Relaxed surfaces of K3ZnNi5As6 (Imm2)

Miller indices refer to the conventional cell with roughly a = 12.0 Å, b = 4.0 Å, c = 13.0 Å. A slab's termination, or an adsorbate's site, needn't be the most stable one. Unless it was free, the lattice is the bulk crystal's, which may come from another functional.

A (001) slab (24 As, 12 K, 20 Ni and 4 Zn atoms), relaxed in RPBE with the first 39 atoms held:
60
Lattice="8.2185 0 0 4.1092 12.3458 0 0 0 28.7623" pbc="T T F"
K 4.109 4.093 6.927
K 8.218 8.253 6.927
K 0 0 7.016
As 2.055 6.173 8.385
As 6.164 6.173 8.385
As 2.05 2.114 8.704
As 6.168 2.114 8.704
As 6.159 10.232 8.704
As 10.278 10.232 8.704
Ni 2.055 0 9.813
Ni 6.164 0 9.813
Ni 4.109 1.995 9.825
Ni 8.218 1.995 9.825
Ni 2.055 4.181 9.837
Ni 6.164 4.181 9.837
Zn 4.109 6.173 9.808
Zn 8.218 6.173 9.808
Ni 6.164 8.165 9.837
Ni 10.273 8.165 9.837
Ni 4.109 10.351 9.825
Ni 8.218 10.351 9.825
As 0 0 11.01
As 4.109 0 11.01
As 4.109 3.982 11.079
As 8.218 3.982 11.079
As 4.109 8.364 11.079
As 8.218 8.364 11.079
K 2.055 2.065 13.127
K 6.164 2.065 13.127
K 2.055 6.173 13.136
K 6.164 6.173 13.136
K 6.164 10.28 13.127
K 10.273 10.28 13.127
As 0 0 14.996
As 4.109 0 14.996
As 4.109 4.064 15.3
As 8.218 4.064 15.3
As 4.109 8.282 15.3
As 8.218 8.282 15.3
Zn 2.033 0 16.414
Zn 6.186 0 16.414
Ni 4.109 1.999 16.41
Ni 8.218 1.998 16.428
Ni 2.058 4.175 16.419
Ni 6.161 4.175 16.419
Ni 4.109 6.17 16.401
Ni 8.218 6.176 16.401
Ni 6.167 8.17 16.419
Ni 10.27 8.17 16.419
Ni 4.109 10.348 16.428
Ni 8.218 10.347 16.41
As 2.055 6.173 17.606
As 6.164 6.173 17.606
As 2.07 2.196 17.684
As 6.148 2.196 17.684
As 6.18 10.149 17.684
As 10.257 10.149 17.684
K 4.109 0 19.263
K 8.218 4.151 19.316
K 4.109 8.195 19.316

A (001) slab with H added as an adsorbate (24 As, 1 H, 12 K, 20 Ni and 4 Zn atoms), relaxed in RPBE with the first 39 atoms held:
61
Lattice="8.2185 0 0 4.1092 12.3458 0 0 0 28.7623" pbc="T T F"
K 8.218 4.149 6.947
K 4.109 8.197 6.947
K 4.109 0 6.992
As 2.066 2.197 8.578
As 6.152 2.197 8.578
As 6.175 10.149 8.578
As 10.262 10.149 8.578
As 2.055 6.173 8.653
As 6.164 6.173 8.653
Ni 4.109 1.992 9.828
Ni 8.218 1.992 9.828
Ni 2.055 4.178 9.841
Ni 6.164 4.178 9.841
Ni 6.164 8.168 9.841
Ni 10.273 8.168 9.841
Ni 4.109 10.354 9.828
Ni 8.218 10.354 9.828
Zn 2.055 0 9.858
Zn 6.164 0 9.858
Ni 4.109 6.173 9.852
Ni 8.218 6.173 9.852
As 4.109 4.064 10.962
As 8.218 4.064 10.962
As 4.109 8.282 10.962
As 8.218 8.282 10.962
As 0 0 11.267
As 4.109 0 11.267
K 2.055 2.065 13.136
K 6.164 2.065 13.136
K 2.055 6.173 13.127
K 6.164 6.173 13.127
K 6.164 10.28 13.136
K 10.273 10.28 13.136
As 4.109 3.982 15.184
As 8.218 3.982 15.184
As 4.109 8.364 15.184
As 8.218 8.364 15.184
As 0 0 15.252
As 4.109 0 15.252
Ni 2.054 3.869 16.341
Ni 10.274 8.478 16.341
Ni 6.167 0.13 16.409
Zn 7.951 6.147 16.444
Zn 4.373 6.198 16.444
Ni 6.161 12.217 16.408
Ni 4.175 2.029 16.456
Ni 8.259 2.019 16.456
Ni 6.152 4.175 16.503
Ni 6.174 8.173 16.503
Ni 4.072 10.327 16.456
Ni 8.156 10.317 16.456
As 10.272 6.174 17.447
As 2.107 1.914 17.599
As 6.22 2.139 17.623
As 6.112 10.209 17.624
As 10.225 10.432 17.6
As 6.162 6.176 18.121
H 10.272 6.174 19.07
K 0.002 0.001 19.301
K 3.999 4.086 19.307
K 8.329 8.263 19.307

A (001) slab with H added as an adsorbate (24 As, 1 H, 12 K, 20 Ni and 4 Zn atoms), relaxed in RPBE with the first 39 atoms held:
61
Lattice="8.2185 0 0 4.1092 12.3458 0 0 0 28.7623" pbc="T T F"
K 8.218 4.149 6.947
K 4.109 8.197 6.947
K 4.109 0 6.992
As 2.066 2.197 8.578
As 6.152 2.197 8.578
As 6.175 10.149 8.578
As 10.262 10.149 8.578
As 2.055 6.173 8.653
As 6.164 6.173 8.653
Ni 4.109 1.992 9.828
Ni 8.218 1.992 9.828
Ni 2.055 4.178 9.841
Ni 6.164 4.178 9.841
Ni 6.164 8.168 9.841
Ni 10.273 8.168 9.841
Ni 4.109 10.354 9.828
Ni 8.218 10.354 9.828
Zn 2.055 0 9.858
Zn 6.164 0 9.858
Ni 4.109 6.173 9.852
Ni 8.218 6.173 9.852
As 4.109 4.064 10.962
As 8.218 4.064 10.962
As 4.109 8.282 10.962
As 8.218 8.282 10.962
As 0 0 11.267
As 4.109 0 11.267
K 2.055 2.065 13.136
K 6.164 2.065 13.136
K 2.055 6.173 13.127
K 6.164 6.173 13.127
K 6.164 10.28 13.136
K 10.273 10.28 13.136
As 4.109 3.982 15.184
As 8.218 3.982 15.184
As 4.109 8.364 15.184
As 8.218 8.364 15.184
As 0 0 15.252
As 4.109 0 15.252
Ni 2.065 3.796 16.206
Ni 10.267 8.594 16.184
Ni 6.173 3.957 16.306
Ni 6.159 8.393 16.306
Ni 6.167 0.094 16.386
Ni 6.159 12.223 16.365
Ni 4.188 2.048 16.463
Ni 8.247 2.05 16.47
Ni 4.076 10.304 16.476
Ni 8.152 10.297 16.477
Zn 8.819 6.142 16.643
Zn 3.439 6.202 16.636
As 6.13 6.175 17.057
As 2.118 1.9 17.548
As 10.213 10.431 17.592
As 6.22 2.037 17.684
As 6.105 10.307 17.686
As 10.246 6.253 18.778
H 1.727 4.749 19.047
K 0.007 0.008 19.331
K 4.394 4.142 19.296
K 7.885 8.261 19.361

A (001) slab with OH added as an adsorbate (24 As, 1 H, 12 K, 20 Ni, 1 O and 4 Zn atoms), relaxed in RPBE with the first 39 atoms held:
62
Lattice="8.2185 0 0 4.1092 12.3458 0 0 0 28.7623" pbc="T T F"
K 8.218 4.149 6.947
K 4.109 8.197 6.947
K 4.109 0 6.992
As 2.066 2.197 8.578
As 6.152 2.197 8.578
As 6.175 10.149 8.578
As 10.262 10.149 8.578
As 2.055 6.173 8.653
As 6.164 6.173 8.653
Ni 4.109 1.992 9.828
Ni 8.218 1.992 9.828
Ni 2.055 4.178 9.841
Ni 6.164 4.178 9.841
Ni 6.164 8.168 9.841
Ni 10.273 8.168 9.841
Ni 4.109 10.354 9.828
Ni 8.218 10.354 9.828
Zn 2.055 0 9.858
Zn 6.164 0 9.858
Ni 4.109 6.173 9.852
Ni 8.218 6.173 9.852
As 4.109 4.064 10.962
As 8.218 4.064 10.962
As 4.109 8.282 10.962
As 8.218 8.282 10.962
As 0 0 11.267
As 4.109 0 11.267
K 2.055 2.065 13.136
K 6.164 2.065 13.136
K 2.055 6.173 13.127
K 6.164 6.173 13.127
K 6.164 10.28 13.136
K 10.273 10.28 13.136
As 4.109 3.982 15.184
As 8.218 3.982 15.184
As 4.109 8.364 15.184
As 8.218 8.364 15.184
As 0 0 15.252
As 4.109 0 15.252
Ni 3.573 2.02 16.211
Ni 7.586 2.018 16.166
Ni 6.19 4.24 16.44
Ni 2.087 4.284 16.427
Ni 10.244 8.069 16.428
Ni 6.151 8.335 16.357
Ni 10.276 12.206 16.44
Ni 6.187 12.251 16.41
Zn 8.337 6.128 16.516
Zn 3.979 6.158 16.496
Ni 4.194 10.363 16.456
Ni 8.257 10.355 16.469
As 1.487 2.122 17.159
As 5.64 2.064 17.366
As 10.346 10.134 17.54
As 6.146 6.299 17.666
As 6.204 10.288 17.656
As 2.069 6.142 18.048
K 8.203 8.272 19.447
K 8.323 0.339 19.673
K 3.132 3.218 19.908
O 1.641 1.639 21.199
H 1.634 1.577 22.165

A (001) slab (24 As, 12 K, 20 Ni and 4 Zn atoms), relaxed in RPBE with the first 39 atoms held:
60
Lattice="8.2185 0 0 4.1092 12.3458 0 0 0 28.7623" pbc="T T F"
K 8.218 4.149 6.947
K 4.109 8.197 6.947
K 4.109 0 6.992
As 2.066 2.197 8.578
As 6.152 2.197 8.578
As 6.175 10.149 8.578
As 10.262 10.149 8.578
As 2.055 6.173 8.653
As 6.164 6.173 8.653
Ni 4.109 1.992 9.828
Ni 8.218 1.992 9.828
Ni 2.055 4.178 9.841
Ni 6.164 4.178 9.841
Ni 6.164 8.168 9.841
Ni 10.273 8.168 9.841
Ni 4.109 10.354 9.828
Ni 8.218 10.354 9.828
Zn 2.055 0 9.858
Zn 6.164 0 9.858
Ni 4.109 6.173 9.852
Ni 8.218 6.173 9.852
As 4.109 4.064 10.962
As 8.218 4.064 10.962
As 4.109 8.282 10.962
As 8.218 8.282 10.962
As 0 0 11.267
As 4.109 0 11.267
K 2.055 2.065 13.136
K 6.164 2.065 13.136
K 2.055 6.173 13.127
K 6.164 6.173 13.127
K 6.164 10.28 13.136
K 10.273 10.28 13.136
As 4.109 3.982 15.184
As 8.218 3.982 15.184
As 4.109 8.364 15.184
As 8.218 8.364 15.184
As 0 0 15.252
As 4.109 0 15.252
Ni 2.056 0.045 16.433
Ni 3.998 1.997 16.432
Ni 8.094 1.996 16.418
Ni 2.078 4.23 16.437
Ni 6.188 4.157 16.44
Ni 10.252 8.138 16.44
Ni 6.14 8.188 16.441
Ni 4.278 10.347 16.404
Ni 8.387 10.346 16.415
Ni 10.27 12.338 16.441
Zn 4.078 6.197 16.483
Zn 8.267 6.15 16.481
As 1.942 2.16 17.536
As 10.43 10.211 17.536
As 6.308 10.279 17.54
As 6.068 2.086 17.57
As 6.175 6.177 17.844
As 2.062 6.182 17.955
K 0.023 0.004 19.236
K 4.105 4.085 19.346
K 8.244 8.284 19.344
